Relaxed structures: I-4m2 KGa3(112) on Fd-3m Si(100)

1 cell of KGa3(112) on 5 of Si(100), with [11-1] along [01-3]; the film is strained by +0.6% and −1.7% in the plane and +0.8% along its normal. The learned potential PET-MAD placed the film on the substrate, for up to three pairs of terminations. DFT then relaxed up to 6 Å on each side of the interface, with the rest of the substrate held and the rest of the film rigid, and the same atoms of each slab alone.

The interface (54 Ga, 10 H, 18 K and 85 Si atoms), relaxed in r2SCAN+rVV10:
167
Lattice="3.8403 7.6806 0 -7.6806 3.8403 0 0 0 60.48" pbc="T T F"
H -1.918 1.659 7.143
H -5.758 5.5 7.143
H -1.918 5.5 7.143
H 1.923 5.5 7.143
H -1.918 9.34 7.143
H -5.766 3.691 8.293
H -1.926 3.691 8.293
H -5.766 7.531 8.293
H -1.926 7.531 8.293
H 1.915 7.531 8.293
Si -1.921 2.223 8.517
Si -5.761 6.063 8.517
Si -1.92 6.063 8.517
Si 1.92 6.063 8.517
Si -1.921 9.904 8.517
Si -0.001 1.895 9.808
Si -3.842 5.736 9.808
Si -0.001 5.736 9.808
Si -3.842 9.576 9.808
Si -0.001 9.576 9.808
Si -3.84 3.818 11.165
Si 0 3.818 11.165
Si -3.84 7.658 11.165
Si 0 7.658 11.165
Si -3.84 11.498 11.165
Si -5.761 3.842 12.521
Si -1.921 3.842 12.521
Si 1.92 3.842 12.521
Si -1.921 7.683 12.521
Si 1.92 7.683 12.521
Si -1.92 1.92 13.875
Si -5.76 5.76 13.875
Si -1.92 5.76 13.875
Si 1.92 5.76 13.875
Si -1.92 9.601 13.875
Si -3.84 1.92 15.233
Si 0 1.92 15.233
Si -3.84 5.76 15.233
Si 0 5.76 15.233
Si -3.84 9.601 15.233
Si 0 0 16.591
Si -3.84 3.84 16.591
Si 0 3.84 16.591
Si -3.84 7.681 16.591
Si 0 7.681 16.591
Si -5.76 3.84 17.949
Si -1.92 3.84 17.949
Si 1.92 3.84 17.949
Si -1.92 7.681 17.949
Si 1.92 7.681 17.949
Si -1.92 1.92 19.306
Si -5.76 5.76 19.306
Si -1.92 5.76 19.306
Si 1.92 5.76 19.306
Si -1.92 9.601 19.306
Si -3.84 1.92 20.664
Si 0 1.92 20.664
Si -3.84 5.76 20.664
Si 0 5.76 20.664
Si -3.84 9.601 20.664
Si 0 0 22.022
Si -3.84 3.84 22.022
Si 0 3.84 22.022
Si -3.84 7.681 22.022
Si 0 7.681 22.022
Si -5.76 3.84 23.38
Si -1.92 3.84 23.38
Si 1.92 3.84 23.38
Si -1.92 7.681 23.38
Si 1.92 7.681 23.38
Si -1.92 1.92 24.737
Si -5.76 5.76 24.737
Si -1.92 5.76 24.737
Si 1.92 5.76 24.737
Si -1.92 9.601 24.737
Si -0.008 1.851 26.069
Si -3.828 1.952 26.058
Si -3.837 5.796 26.146
Si -0.009 5.792 26.104
Si -3.844 9.61 26.106
Si 0.017 3.786 27.336
Si -0.019 7.766 27.445
Si -3.819 3.825 27.454
Si -3.858 7.747 27.532
Si 3.757 7.655 27.513
Si -1.827 3.734 28.759
Si -5.773 3.798 28.759
Si 1.826 3.925 28.807
Si 1.804 7.652 28.931
Si -1.897 7.821 28.869
Si -1.355 5.767 29.856
Si -5.533 5.782 29.985
Si 1.134 5.74 30.224
Si -1.806 1.869 30.309
Si -1.953 9.758 30.334
Ga -3.403 5.219 31.045
Ga 0.325 1.105 31.4
Ga -3.8 2.711 31.561
K -0.716 3.89 32.294
Ga -3.361 10.229 32.336
Ga -5.23 6.61 32.354
Ga 2.17 5.249 32.464
K -1.403 7.379 32.614
Ga -3.802 4.639 33.508
K 1.673 8.5 33.72
Ga -6.471 4.948 33.909
Ga -1.465 10.29 34.086
Ga 0.837 5.216 34.621
Ga -1.882 4.741 35.175
K -3.711 7.727 35.327
Ga 0.106 2.874 35.515
Ga -0.299 6.778 36.112
Ga -0.661 9.254 36.281
K 3.345 7.225 36.465
Ga -2.348 2.753 36.745
Ga 1.018 4.698 37.303
K -5.124 4.895 37.348
Ga -1.565 5.212 37.734
Ga -0.468 2.78 38.229
Ga -2.026 9.127 38.378
Ga -4.681 8.62 38.875
Ga -2.737 6.815 39.303
K 1.141 7.776 39.259
Ga -3.123 10.67 39.841
Ga 0.429 1.571 40.179
K -3.409 3.501 40.193
Ga -5.181 6.686 40.527
K -0.277 4.988 41.13
Ga -1.815 8.632 41.085
Ga -4.398 9.146 41.516
Ga -3.302 6.714 42.012
Ga -1.02 1.54 42.16
Ga 0.166 8.713 42.657
K -5.532 4.029 43.041
Ga 2.11 6.908 43.086
Ga -2.116 3.083 43.623
K 1.439 3.594 43.975
Ga -2.405 5.505 43.961
Ga -0.334 6.78 44.309
Ga -0.808 1.044 44.867
K -3.111 8.922 44.913
Ga 0.449 9.239 45.298
Ga 1.545 6.807 45.794
Ga -3.853 5.474 45.942
Ga -6.508 4.966 46.439
K -0.685 4.123 46.824
Ga -4.564 3.161 46.868
Ga -4.95 7.017 47.405
Ga 2.443 5.598 47.743
K -1.395 7.528 47.757
Ga -3.099 10.689 48.08
Ga -3.623 5.009 48.602
K -2.002 1.278 48.672
Ga -6.238 5.417 49.083
Ga -5.019 3.067 49.615
Ga 0.986 5.583 49.76
Ga -1.597 5.006 50.074
K -3.504 7.997 50.509
Ga 0.254 3.231 50.587
Ga -0.262 7.031 51.385
Ga -0.344 9.476 51.564
Ga -1.989 2.898 51.857
K 3.498 7.559 51.912
Ga 1.535 4.925 52.255
Ga -1.053 5.079 52.727
K -4.444 5.141 52.833
Ga 0.299 2.909 53.37

The strained slab of I-4m2 KGa3(112) alone (54 Ga and 18 K atoms), relaxed in r2SCAN+rVV10:
72
Lattice="3.8403 7.6806 0 -7.6806 3.8403 0 0 0 35.84" pbc="T T F"
Ga -3.647 5.051 6.585
K -0.539 3.624 6.815
Ga -6.29 4.745 7.278
Ga -4.472 2.899 7.749
K -1.497 7.275 7.993
Ga -4.988 6.778 8.135
Ga 2.225 5.394 8.243
Ga -3.371 10.497 8.561
Ga -3.801 4.787 9.438
K 1.646 8.757 9.449
Ga -6.337 5.177 9.949
Ga -5.298 2.766 10.238
Ga 1.001 5.146 10.387
Ga -1.772 4.791 10.951
K -3.593 7.728 11.295
Ga 0.109 2.936 11.437
Ga -0.244 6.76 11.853
K 3.276 7.271 12.233
Ga -0.578 9.211 12.22
Ga -2.355 2.845 12.588
Ga 1.012 4.79 13.147
K -5.131 4.987 13.192
Ga -1.572 5.304 13.578
Ga -0.475 2.872 14.073
Ga -2.033 9.219 14.221
Ga -4.688 8.711 14.718
Ga -2.744 6.907 15.147
K 1.134 7.868 15.103
Ga -3.13 10.762 15.684
Ga 0.422 1.663 16.022
K -3.415 3.593 16.037
Ga -5.188 6.779 16.371
Ga -1.822 8.723 16.929
K -0.284 5.08 16.974
Ga -4.405 9.238 17.36
Ga -3.309 6.806 17.855
Ga -1.026 1.632 18.003
Ga 0.159 8.805 18.5
K -5.539 4.122 18.885
Ga 2.103 7 18.929
Ga -2.123 3.175 19.466
K 1.432 3.686 19.819
Ga -2.411 5.596 19.804
Ga -0.341 6.872 20.153
Ga -0.815 1.136 20.711
K -3.118 9.014 20.756
Ga 0.442 9.331 21.142
Ga 1.538 6.899 21.637
Ga -3.86 5.566 21.785
Ga -6.515 5.058 22.283
Ga -4.571 3.253 22.711
K -0.692 4.215 22.667
Ga -4.957 7.109 23.249
Ga 2.436 5.69 23.586
K -1.402 7.62 23.601
Ga -3.106 10.781 23.923
Ga -3.63 5.101 24.446
K -2.008 1.37 24.516
Ga -6.245 5.509 24.927
Ga -5.026 3.159 25.458
Ga 0.979 5.675 25.603
Ga -1.604 5.098 25.918
Ga 0.247 3.323 26.431
K -3.511 8.089 26.353
Ga -0.269 7.123 27.228
Ga -0.351 9.568 27.408
Ga -1.996 2.99 27.701
K 3.491 7.652 27.756
Ga 1.528 5.017 28.098
Ga -1.06 5.171 28.571
K -4.451 5.233 28.676
Ga 0.292 3.001 29.213
